Relaxed structures from a DFT study of Au vacancy in AuAl (P21/m)

They can include metastable forms and reference structures, such as a clean host or a free molecule. Learned potentials proposed many of the starting structures, and made any amorphous part.

A periodic cell (Al48Au47), relaxed in r2SCAN:
95
Lattice="12.6613 0 0.0009 0.4934 0 -12.6877 6.084 10.2602 6.3443" pbc="T T T"
Al 7.253 0.853 -11.555
Al 13.595 0.863 -11.534
Al 3.922 2.564 -10.643
Al 10.25 2.565 -10.628
Au 5.512 0.848 -9.541
Au 11.841 0.849 -9.524
Au 7.883 2.564 -9.495
Au 14.213 2.565 -9.453
Au 5.512 4.28 -9.541
Au 11.841 4.28 -9.524
Al 9.472 0.844 -8.387
Al 3.144 0.858 -8.377
Al 3.144 4.271 -8.377
Al 9.472 4.285 -8.387
Al 6.116 2.564 -7.482
Al 12.467 2.565 -7.451
Al 6.126 5.993 -7.475
Al 12.46 5.991 -7.485
Au 8.537 2.565 -6.476
Au 8.541 5.988 -6.454
Au 14.879 6.012 -6.491
Au 8.536 9.43 -6.47
Au 14.87 9.416 -6.464
Au 2.183 2.565 -6.338
Au 4.607 0.848 -6.223
Au 10.948 0.849 -6.223
Au 4.607 4.281 -6.223
Au 10.947 4.281 -6.223
Au 10.934 7.697 -6.238
Au 17.275 7.701 -6.216
Al 0.713 0.827 -5.177
Al 7.023 0.855 -5.21
Al 7.024 4.274 -5.21
Al 13.375 4.302 -5.176
Al 7.028 7.714 -5.21
Al 13.364 7.684 -5.2
Al 3.7 2.565 -4.282
Al 9.994 2.565 -4.31
Al 16.29 5.946 -4.287
Al 10.033 5.968 -4.297
Al 10.013 9.411 -4.316
Al 16.335 9.402 -4.294
Au 5.295 0.825 -3.186
Au 11.626 0.941 -3.192
Au 7.638 2.564 -3.156
Au 11.626 4.189 -3.191
Au 5.295 4.305 -3.186
Au 7.659 6.003 -3.155
Au 5.243 7.662 -3.194
Au 11.622 7.683 -3.199
Au 7.64 9.392 -3.154
Au 13.966 5.834 -3.115
Au 13.967 9.391 -3.146
Al 2.799 1.104 -2.116
Al 2.8 4.026 -2.117
Al 15.522 7.645 -2.052
Al 9.265 7.689 -2.056
Al 9.237 0.858 -2.047
Al 9.237 4.271 -2.047
Al 12.284 2.565 -1.212
Al 5.889 2.565 -1.149
Al 12.194 5.949 -1.142
Al 5.877 5.989 -1.135
Al 5.882 9.398 -1.142
Al 12.21 9.397 -1.131
Au 1.94 2.565 -0.13
Au 8.284 2.564 -0.116
Au 8.292 5.974 -0.12
Au 14.62 5.96 -0.126
Au 8.302 9.377 -0.147
Au 14.625 9.402 -0.109
Au 4.346 0.865 0.067
Au 10.7 0.893 0.12
Au 10.7 4.236 0.12
Au 4.346 4.264 0.067
Au 10.698 7.688 0.128
Au 17.018 7.692 0.107
Al 6.76 4.277 1.132
Al 6.787 7.706 1.143
Al 13.112 7.675 1.135
Al 13.102 4.267 1.154
Al 9.757 5.988 2.05
Al 16.097 5.978 2.028
Al 16.118 9.421 2.048
Al 9.713 9.443 2.057
Au 5.044 7.706 3.144
Au 7.39 5.998 3.197
Au 13.724 5.997 3.191
Au 11.327 7.727 3.15
Au 13.743 9.386 3.189
Au 7.388 9.555 3.229
Al 8.944 7.744 4.292
Al 15.348 7.701 4.288
Al 11.961 9.4 5.209
Al 18.278 9.441 5.203

A periodic cell (Al48Au47), relaxed in r2SCAN:
95
Lattice="12.6613 0 0.0009 0.4934 0 -12.6877 6.084 10.2602 6.3443" pbc="T T T"
Al 13.633 1.036 -11.617
Al 7.273 0.852 -11.549
Al 3.88 2.564 -10.73
Al 10.253 2.564 -10.646
Au 11.86 0.846 -9.566
Au 14.245 2.564 -9.579
Au 11.86 4.282 -9.567
Au 5.515 0.891 -9.528
Au 7.899 2.564 -9.49
Au 5.515 4.238 -9.528
Al 9.492 0.85 -8.398
Al 3.152 0.861 -8.385
Al 3.152 4.268 -8.385
Al 9.492 4.278 -8.398
Al 6.128 2.564 -7.463
Al 12.468 2.564 -7.522
Al 6.126 5.983 -7.482
Al 12.461 5.988 -7.49
Au 2.213 2.564 -6.469
Au 8.545 2.564 -6.467
Au 8.544 5.995 -6.464
Au 14.875 5.99 -6.455
Au 14.856 9.385 -6.468
Au 8.532 9.535 -6.423
Au 4.614 0.848 -6.211
Au 10.947 0.854 -6.239
Au 4.614 4.28 -6.211
Au 10.947 4.274 -6.239
Au 10.924 7.706 -6.222
Au 17.285 7.705 -6.224
Al 7.034 0.85 -5.202
Al 13.358 0.863 -5.216
Al 7.034 4.279 -5.202
Al 13.358 4.266 -5.216
Al 7.047 7.723 -5.215
Al 13.342 7.696 -5.208
Al 3.653 2.564 -4.282
Al 10.012 2.564 -4.305
Al 10.005 5.985 -4.301
Al 16.336 5.978 -4.279
Al 10.02 9.434 -4.292
Al 16.333 9.393 -4.297
Au 11.606 0.848 -3.203
Au 5.26 0.862 -3.188
Au 5.26 4.267 -3.188
Au 11.606 4.28 -3.203
Au 13.975 5.978 -3.159
Au 5.274 7.694 -3.195
Au 11.599 7.693 -3.194
Au 7.646 9.405 -3.163
Au 7.645 2.564 -3.147
Au 13.979 2.564 -3.07
Au 7.641 5.976 -3.146
Au 13.972 9.406 -3.145
Al 9.244 0.856 -2.051
Al 9.244 4.273 -2.051
Al 9.233 7.702 -2.05
Al 2.875 0.897 -1.983
Al 2.875 4.232 -1.983
Al 15.553 7.672 -2.032
Al 5.864 2.564 -1.136
Al 12.238 2.564 -1.13
Al 5.858 5.964 -1.136
Al 12.229 5.965 -1.131
Al 5.884 9.4 -1.146
Al 12.21 9.406 -1.138
Au 8.288 2.564 -0.126
Au 14.616 5.854 -0.079
Au 8.28 6.003 -0.125
Au 8.298 9.399 -0.112
Au 14.627 9.393 -0.12
Au 10.665 0.839 0.124
Au 4.331 0.915 0.145
Au 4.331 4.213 0.145
Au 10.665 4.289 0.124
Au 10.708 7.683 0.119
Au 17.008 7.682 0.122
Al 13.14 4.092 1.071
Al 6.78 4.276 1.138
Al 6.765 7.692 1.136
Al 13.13 7.665 1.129
Al 9.756 5.995 2.046
Al 16.088 9.403 2.044
Al 16.104 5.954 2.053
Al 9.759 9.41 2.064
Au 5.022 7.695 3.15
Au 11.358 7.695 3.149
Au 7.395 5.982 3.199
Au 13.73 5.984 3.182
Au 7.398 9.411 3.184
Au 13.724 9.413 3.199
Al 8.976 7.717 4.311
Al 15.317 7.687 4.294
Al 5.651 9.423 5.212
Al 11.942 9.425 5.209
